Relaxed surfaces of MgAlGe (Pnma)

Miller indices refer to the conventional cell with roughly a = 6.8 Å, b = 4.1 Å, c = 8.1 Å. A slab's termination, or an adsorbate's site, needn't be the most stable one. Unless it was free, the lattice is the bulk crystal's, which may come from another functional.

A (210) slab (20 Al, 20 Ge and 20 Mg atoms), relaxed in r2SCAN:
60
Lattice="8.2242 0 0 0 10.4515 0 0 0 25.8759" pbc="T T F"
Ge 1.137 1.035 6.941
Ge 2.976 6.261 6.941
Mg 2.651 3.443 7.438
Mg 1.461 8.668 7.438
Al 3.602 0.377 7.726
Al 0.51 5.603 7.726
Al 7.871 3.053 7.789
Al 4.466 8.279 7.789
Mg 6.954 0.077 8.139
Mg 5.383 5.302 8.139
Ge 5.18 2.429 8.299
Ge 7.156 7.655 8.299
Mg 1.409 1.189 9.756
Mg 2.703 6.415 9.756
Ge 1.009 4.018 9.856
Ge 3.103 9.243 9.856
Al 3.61 3.478 10.271
Al 0.502 8.704 10.271
Al 4.685 0.815 10.372
Al 7.651 6.041 10.372
Mg 6.804 3.057 10.774
Mg 5.532 8.283 10.774
Ge 7.228 0.253 11.022
Ge 5.108 5.479 11.022
Ge 3.18 1.896 12.265
Ge 0.933 7.122 12.265
Mg 1.444 4.303 12.536
Mg 2.668 9.529 12.536
Al 0.608 1.358 12.827
Al 3.504 6.584 12.827
Al 4.72 3.867 13.049
Al 7.616 9.093 13.049
Mg 5.556 0.923 13.34
Mg 6.78 6.148 13.34
Ge 7.292 3.329 13.611
Ge 5.045 8.555 13.611
Ge 3.116 4.973 14.854
Ge 0.996 10.198 14.854
Mg 2.692 2.169 15.102
Mg 1.42 7.395 15.102
Al 0.573 4.41 15.504
Al 3.539 9.636 15.504
Al 7.722 1.747 15.605
Al 4.615 6.973 15.605
Ge 5.121 1.208 16.02
Ge 7.215 6.434 16.02
Mg 5.521 4.037 16.12
Mg 6.815 9.263 16.12
Ge 1.068 2.797 17.577
Ge 3.044 8.023 17.577
Mg 2.841 5.149 17.737
Mg 1.271 10.375 17.737
Al 3.759 2.173 18.087
Al 0.353 7.399 18.087
Al 7.714 4.848 18.15
Al 4.623 10.074 18.15
Mg 6.763 1.783 18.438
Mg 5.573 7.009 18.438
Ge 5.249 4.191 18.935
Ge 7.088 9.416 18.935

A (001) slab (8 Al, 8 Ge and 8 Mg atoms), relaxed in r2SCAN:
24
Lattice="4.0299 0 0 0 6.6538 0 0 0 29.5811" pbc="T T F"
Mg 1.007 3.131 7.474
Ge 3.022 5.049 7.797
Al 3.022 0.974 7.971
Al 1.007 5.692 9.214
Ge 1.007 1.569 9.754
Mg 3.022 3.499 10.121
Mg 3.022 0.325 11.365
Ge 1.007 4.965 11.767
Al 1.007 2.393 12.247
Al 3.022 4.226 13.231
Ge 3.022 1.705 13.832
Mg 1.007 6.391 14.159
Mg 1.007 3.064 15.422
Ge 3.022 5.032 15.749
Al 3.022 0.899 16.35
Al 1.007 5.719 17.334
Ge 1.007 1.638 17.814
Mg 3.022 3.652 18.216
Mg 3.022 0.172 19.461
Ge 1.007 4.896 19.828
Al 1.007 2.365 20.367
Al 3.022 4.301 21.61
Ge 3.022 1.722 21.784
Mg 1.007 6.458 22.108

A (112) slab (16 Al, 16 Ge and 16 Mg atoms), relaxed in r2SCAN:
48
Lattice="7.779 0 0 -3.6036 10.7315 0 0 0 23.6189" pbc="T T F"
Ge 0.507 10.692 7.179
Ge 1.11 2.755 7.344
Al 2.771 4.739 7.391
Mg 6.266 1.831 7.649
Mg 4.899 7.134 7.731
Mg -2.269 10.475 7.747
Al -0.147 8.174 7.783
Al 2.758 9.496 7.864
Mg -0.168 5.098 8.17
Al 3.294 2.044 8.51
Ge 4.978 4.166 8.493
Ge 2.099 6.979 8.484
Ge 6.923 0.353 9.942
Al 0.762 2.472 9.867
Ge -1.681 8.424 9.947
Mg 0.581 10.333 10.026
Mg 2.817 4.78 10.348
Al 5.678 5.855 10.422
Al 0.492 7.188 10.552
Mg 3.407 8.219 10.628
Mg 5.646 2.693 10.838
Ge 2.94 1.894 11.156
Ge 0.094 4.672 11.161
Al -2.271 10.607 11.159
Al 6.447 0.125 12.46
Ge 4.082 6.06 12.458
Ge 1.235 8.837 12.463
Mg -1.471 8.038 12.781
Mg 0.768 2.512 12.991
Al 3.683 3.543 13.067
Al -1.503 4.877 13.197
Mg 1.358 5.952 13.271
Mg 3.594 0.398 13.593
Ge 5.856 2.307 13.672
Ge -2.747 10.379 13.677
Al 3.414 8.259 13.752
Ge 2.077 3.752 15.135
Ge -0.802 6.566 15.126
Al 0.882 8.688 15.109
Mg 4.343 5.633 15.449
Al 1.417 1.236 15.755
Al 4.322 2.557 15.836
Mg 6.444 0.256 15.872
Mg -0.723 3.598 15.888
Mg -2.09 8.9 15.97
Al 1.404 5.992 16.228
Ge 3.065 7.977 16.274
Ge 3.668 0.04 16.44

A (101) slab (12 Al, 12 Ge and 12 Mg atoms), relaxed in r2SCAN with the first 12 atoms held:
36
Lattice="4.0299 0 0 0 10.5788 0 0 0 28.477" pbc="T T F"
Ge 3.022 3.907 12.333
Mg 1.007 6.063 12.347
Mg 3.022 1.138 12.797
Al 1.007 9.35 13.177
Ge 3.022 7.669 13.569
Al 1.007 3.173 13.895
Al 3.022 5.197 14.582
Ge 1.007 0.701 14.908
Al 3.022 9.599 15.3
Mg 1.007 7.232 15.68
Mg 3.022 2.307 16.13
Ge 1.007 4.463 16.144
Ge 3.022 10.055 7.213
Mg 1.007 1.568 7.328
Mg 3.022 7.279 7.564
Al 1.007 5.07 7.784
Ge 3.022 3.339 8.254
Al 1.007 9.434 8.7
Al 3.022 0.881 9.44
Ge 1.007 6.982 9.77
Al 3.022 5.312 10.004
Mg 1.007 2.973 10.425
Ge 1.007 0.2 10.985
Mg 3.022 8.588 10.979
Ge 3.022 8.17 17.492
Mg 1.007 10.361 17.499
Mg 3.022 5.397 18.052
Al 1.007 3.059 18.474
Ge 3.022 1.388 18.707
Al 1.007 7.489 19.037
Al 3.022 9.515 19.777
Ge 1.007 5.031 20.223
Al 3.022 3.3 20.693
Mg 1.007 1.091 20.913
Mg 3.022 6.802 21.149
Ge 1.007 8.894 21.264
